Relaxed surfaces of NaRb3Te2O6 (P-3)

Miller indices refer to the conventional cell with roughly a = 6.2 Å, c = 7.2 Å. A slab's termination, or an adsorbate's site, needn't be the most stable one. Unless it was free, the lattice is the bulk crystal's, which may come from another functional.

A (0001) slab (4 Na, 24 O, 12 Rb and 8 Te atoms), relaxed in r2SCAN+rVV10 with the first 22 atoms held:
48
Lattice="6.1897 0 0 0 10.7208 0 0 0 29.969" pbc="T T F"
Rb 0 3.574 12.269
Rb 3.095 8.934 12.269
O 4.297 0.658 13.351
O 1.516 1.31 13.351
O 3.472 3.392 13.351
O 1.202 6.018 13.351
O 4.611 6.671 13.351
O 0.377 8.753 13.351
Te 3.095 1.787 14.216
Te 0 7.147 14.216
Na 0 0 14.984
Na 3.095 5.36 14.984
Te 0 3.574 15.753
Te 3.095 8.934 15.753
O 5.813 1.968 16.618
O 1.579 4.05 16.618
O 4.988 4.703 16.618
O 2.718 7.328 16.618
O 4.674 9.41 16.618
O 1.893 10.063 16.618
Rb 3.095 1.787 17.7
Rb 0 7.147 17.7
Na 6.141 10.672 8.406
Te 0.013 3.593 8.744
Te 3.047 8.842 8.691
O 5.676 1.88 9.282
O 1.933 10.215 9.279
O 4.662 9.372 9.47
O 1.533 3.764 9.774
O 5.06 4.602 9.788
O 2.545 7.53 9.878
Rb 3.187 1.782 10.496
Rb 6.071 7.071 10.6
Rb 3.044 5.325 11.42
Rb 0.032 0.017 11.524
Rb 3.062 5.344 18.445
Rb 0.051 0.035 18.549
Rb 3.214 9.011 19.369
Rb 6.097 3.579 19.473
O 0.549 8.551 20.091
O 4.224 0.758 20.181
O 1.561 1.596 20.195
O 4.623 6.709 20.499
O 3.609 3.48 20.687
O 1.162 5.867 20.69
Te 3.082 1.767 21.225
Te 0.048 7.239 21.278
Na 3.143 5.409 21.563

A (01-11) slab (6 Na, 36 O, 18 Rb and 12 Te atoms), relaxed in r2SCAN+rVV10 with the first 26 atoms held:
72
Lattice="9.37 0 0 4.0888 11.6846 0 0 0 28.6908" pbc="T T F"
Rb 6.729 0.924 12.214
Rb 8.774 6.766 12.214
O 11.189 5.522 12.637
O 13.234 11.364 12.637
Rb 9.376 3.277 13.149
Rb 11.42 9.119 13.149
Te 3.512 5.329 13.39
Te 5.556 11.171 13.39
O 7.111 5.343 13.878
O 9.155 11.185 13.878
O 1.612 1.109 14.293
Na 4.089 1.848 14.345
O 3.656 6.951 14.293
Na 6.133 7.69 14.345
O 6.566 2.587 14.398
O 8.61 8.43 14.398
O 3.111 4.195 14.812
O 5.156 10.038 14.812
Te 6.71 4.21 15.301
Te 8.754 10.052 15.301
Rb 8.172 0.419 15.542
Rb 10.216 6.262 15.542
O 8.403 4.017 16.054
O 10.447 9.859 16.054
Rb 1.448 2.772 16.477
Rb 3.493 8.614 16.477
Rb 6.646 10.675 7.83
O 7.401 3.754 8.206
O 9.067 9.593 8.301
Rb 8.024 6.675 8.412
Rb 5.762 1.416 8.696
Te 10.768 9.197 8.948
Te 8.966 3.23 9.042
O 3.12 0.984 9.488
O 5.746 6.939 9.707
O 3.321 3.855 9.883
O 5.241 9.779 9.862
O 10.356 7.754 10.05
O 8.274 1.901 10.155
O 10.965 10.568 10.2
O 9.132 4.636 10.261
Na 11.263 5.608 10.336
Na 13.149 11.439 10.39
Te 2.811 2.307 10.77
Te 4.983 8.196 10.824
Rb 6.007 4.412 10.877
Rb 8.139 10.363 11.185
O 4.317 2.05 11.83
O 6.326 8.35 12.096
O 3.896 1.188 16.595
O 5.905 7.488 16.86
Rb 6.172 10.86 17.506
Rb 4.215 5.127 17.814
Te 5.239 1.342 17.867
Te 7.411 7.231 17.921
Na 10.532 9.784 18.301
Na 8.329 3.93 18.355
O 10.46 4.902 18.429
O 11.318 7.637 18.536
O 12.716 10.655 18.491
O 9.236 1.784 18.641
O 6.901 5.683 18.808
O 9.07 11.444 18.829
O 4.476 2.599 18.983
O 7.102 8.554 19.202
Te 10.626 6.309 19.648
Te 8.824 0.342 19.743
Rb 4.46 8.122 19.995
Rb 2.198 2.863 20.279
O 5.244 11.63 20.39
O 2.821 5.784 20.485
Rb 7.665 10.548 20.861

A (01-12) slab (4 Na, 24 O, 12 Rb and 8 Te atoms), relaxed in r2SCAN+rVV10 with the first 16 atoms held:
48
Lattice="6.1897 0 0 0 12.8226 0 0 0 28.6533" pbc="T T F"
O 1.516 10.831 12.033
O 4.297 11.377 12.391
O 4.988 5.928 13.322
O 1.579 6.474 13.68
O 0.377 0.749 13.831
Te 0 2.566 13.989
Rb 3.095 8.959 14.017
Na 3.095 4.482 14.327
Rb 0 10.893 14.327
Rb 3.095 0.004 14.636
Te 0 6.397 14.664
O 5.813 8.214 14.822
O 4.611 2.49 14.974
O 1.202 3.036 15.332
O 1.893 10.409 16.262
O 4.674 10.955 16.62
Te 0.047 6.287 8.031
O 0.63 4.547 8.174
Rb 3.111 3.366 8.67
O 4.629 6.214 8.994
Na 3.169 7.94 8.968
O 1.133 7.136 9.292
O 1.673 1.482 10.544
O 4.55 1.747 10.722
Rb 6.168 4.032 10.86
O 3.463 9.099 10.878
Te 3.088 10.936 11.043
Rb 3.068 6.251 11.432
Na 6.16 0.148 11.546
Rb 0.007 8.419 11.562
Te 3.017 1.837 11.776
O 2.812 3.692 11.895
O 3.369 5.365 16.904
Te 3.189 7.212 17.033
Na 0.012 9.014 16.967
Rb 6.129 0.74 17.253
Rb 3.111 2.627 17.34
O 2.705 12.791 17.512
Rb 0.16 4.754 17.619
Te 3.076 10.983 17.589
O 1.685 7.324 18.136
O 4.576 7.592 18.226
O 5.021 2.808 19.276
O 1.593 3.055 19.576
Rb 3.295 5.124 19.907
Rb 0.104 7.585 20.242
Te 0.072 3.13 20.618
O 6.077 4.994 20.751

A (10-12) slab (4 Na, 24 O, 12 Rb and 8 Te atoms), relaxed in r2SCAN+rVV10 with the first 16 atoms held:
48
Lattice="6.1897 0 0 0 12.8226 0 0 0 27.3583" pbc="T T F"
O 0.377 1.317 11.923
Na 0 3.859 12.209
Rb 3.095 10.27 12.209
O 5.813 6.401 12.495
O 4.611 12.399 13.065
O 1.202 11.854 13.423
Te 0 0.45 13.527
Rb 3.095 6.843 13.499
Te 3.095 2.787 13.831
O 1.893 4.205 13.935
Rb 0 9.216 13.859
O 4.674 3.66 14.294
O 3.472 9.658 14.863
Rb 0 5.789 15.149
Na 3.095 12.2 15.149
O 2.718 1.919 15.436
Te 3.049 11.652 8.028
Rb 5.837 5.043 8.206
O 1.757 0.045 8.543
O 4.514 12.414 8.868
O 3.353 6.032 9.046
Rb 6.123 1.76 9.218
O 2.637 10.296 9.238
Na 3.16 8.231 9.692
O 1.465 4.041 10.049
O 4.365 3.656 10.277
Rb 0.158 11.161 10.386
Te 3.029 4.931 10.526
Rb 3.096 1.014 10.873
Te 0.03 7.276 10.921
O 5.003 8.671 11.054
O 1.593 8.131 11.449
O 1.502 7.928 15.909
O 4.281 7.388 16.304
Te 3.065 8.783 16.438
Rb 6.189 2.222 16.485
Te 0.066 11.128 16.833
Rb 2.937 4.898 16.972
O 4.92 12.403 17.081
O 1.629 12.018 17.31
Na 6.125 7.828 17.666
Rb 3.161 1.477 18.141
O 0.458 5.763 18.121
O 5.932 10.027 18.312
O 4.771 3.645 18.491
O 1.338 3.192 18.815
Rb 3.448 11.016 19.152
Te 0.046 4.407 19.33

A (01-12) slab (4 Na, 24 O, 12 Rb and 8 Te atoms), relaxed in r2SCAN+rVV10 with the first 22 atoms held:
48
Lattice="6.1897 0 0 0 12.8226 0 0 0 26.7323" pbc="T T F"
O 1.579 6.474 11.249
O 0.377 0.749 11.401
Te 0 2.566 11.558
Rb 3.095 8.959 11.586
Na 3.095 4.482 11.896
Rb 0 10.893 11.896
Rb 3.095 0.004 12.206
Te 0 6.397 12.234
O 5.813 8.214 12.391
O 4.611 2.49 12.543
O 1.202 3.036 12.901
O 1.893 10.409 13.831
O 4.674 10.955 14.19
O 3.472 5.231 14.341
Rb 0 0.618 14.527
Te 3.095 7.048 14.499
Rb 3.095 2.552 14.836
Na 0 8.964 14.836
Rb 0 4.486 15.146
Te 3.095 10.879 15.174
O 2.718 12.696 15.332
O 1.516 6.972 15.483
Rb 0.436 2.627 6.862
O 2.839 3.498 8.06
O 1.962 0.773 8.171
O 4.806 1.364 8.265
O 3.33 8.84 8.627
Te 3.07 10.704 8.583
Rb 3.081 6.096 8.933
Te 3.188 1.91 8.983
Na 0.082 12.665 9.224
Rb 6.105 8.497 9.333
O 1.52 10.753 9.621
O 4.324 11.169 9.894
O 4.925 5.942 10.934
O 4.359 7.503 15.798
O 4.96 2.277 16.839
O 1.575 2.692 17.111
Rb 3.18 4.948 17.399
Na 3.013 0.78 17.509
Te 6.096 11.536 17.749
Rb 0.014 7.35 17.799
Te 0.024 2.741 18.149
O 5.954 4.605 18.106
O 4.479 12.082 18.467
O 1.133 12.672 18.562
O 0.256 9.947 18.672
Rb 2.659 10.818 19.87

A (0001) slab (6 Na, 36 O, 18 Rb and 12 Te atoms), relaxed in r2SCAN+rVV10 with the first 30 atoms held:
72
Lattice="6.1897 0 0 0 10.7208 0 0 0 37.0034" pbc="T T F"
Te 3.095 1.787 14.216
Te 0 7.147 14.216
Na 0 0 14.984
Na 3.095 5.36 14.984
Te 0 3.574 15.753
Te 3.095 8.934 15.753
O 5.813 1.968 16.618
O 1.579 4.05 16.618
O 4.988 4.703 16.618
O 2.718 7.328 16.618
O 4.674 9.41 16.618
O 1.893 10.063 16.618
Rb 3.095 1.787 17.7
Rb 0 7.147 17.7
Rb 0 0 18.502
Rb 3.095 5.36 18.502
Rb 0 3.574 19.304
Rb 3.095 8.934 19.304
O 4.297 0.658 20.385
O 1.516 1.31 20.385
O 3.472 3.392 20.385
O 1.202 6.018 20.385
O 4.611 6.671 20.385
O 0.377 8.753 20.385
Te 3.095 1.787 21.251
Te 0 7.147 21.251
Na 0 0 22.019
Na 3.095 5.36 22.019
Te 0 3.574 22.787
Te 3.095 8.934 22.787
Na 0.01 10.647 8.382
Te 3.08 8.825 8.705
Te 6.145 3.595 8.779
O 2.048 10.295 9.196
O 5.75 1.844 9.302
O 4.738 9.3 9.427
O 1.429 3.911 9.842
O 4.898 4.487 9.81
O 2.515 7.626 9.981
Rb 3.168 1.902 10.441
Rb 6.068 6.968 10.611
Rb 3.013 5.383 11.484
Rb 0.062 10.689 11.471
Rb 6.144 3.486 12.334
Rb 3.146 9.037 12.333
O 4.396 0.761 13.345
O 1.578 1.218 13.294
O 0.409 8.72 13.294
O 3.404 3.433 13.413
O 1.129 5.933 13.38
O 4.569 6.722 13.396
O 5.881 1.927 23.591
O 4.716 9.36 23.607
O 1.966 10.149 23.623
O 1.517 4.143 23.709
O 4.888 4.599 23.658
O 2.685 7.361 23.709
Rb 3.141 1.874 24.67
Rb 6.139 7.045 24.67
Rb 3.032 5.392 25.533
Rb 0.082 10.698 25.519
Rb 3.217 9.114 26.393
Rb 6.116 3.459 26.563
O 0.58 8.456 27.023
O 4.387 0.873 27.194
O 1.666 1.45 27.162
O 4.546 6.781 27.576
O 3.535 3.517 27.701
O 1.047 5.786 27.807
Te 3.14 1.765 28.225
Te 0.015 7.256 28.299
Na 3.085 5.435 28.621
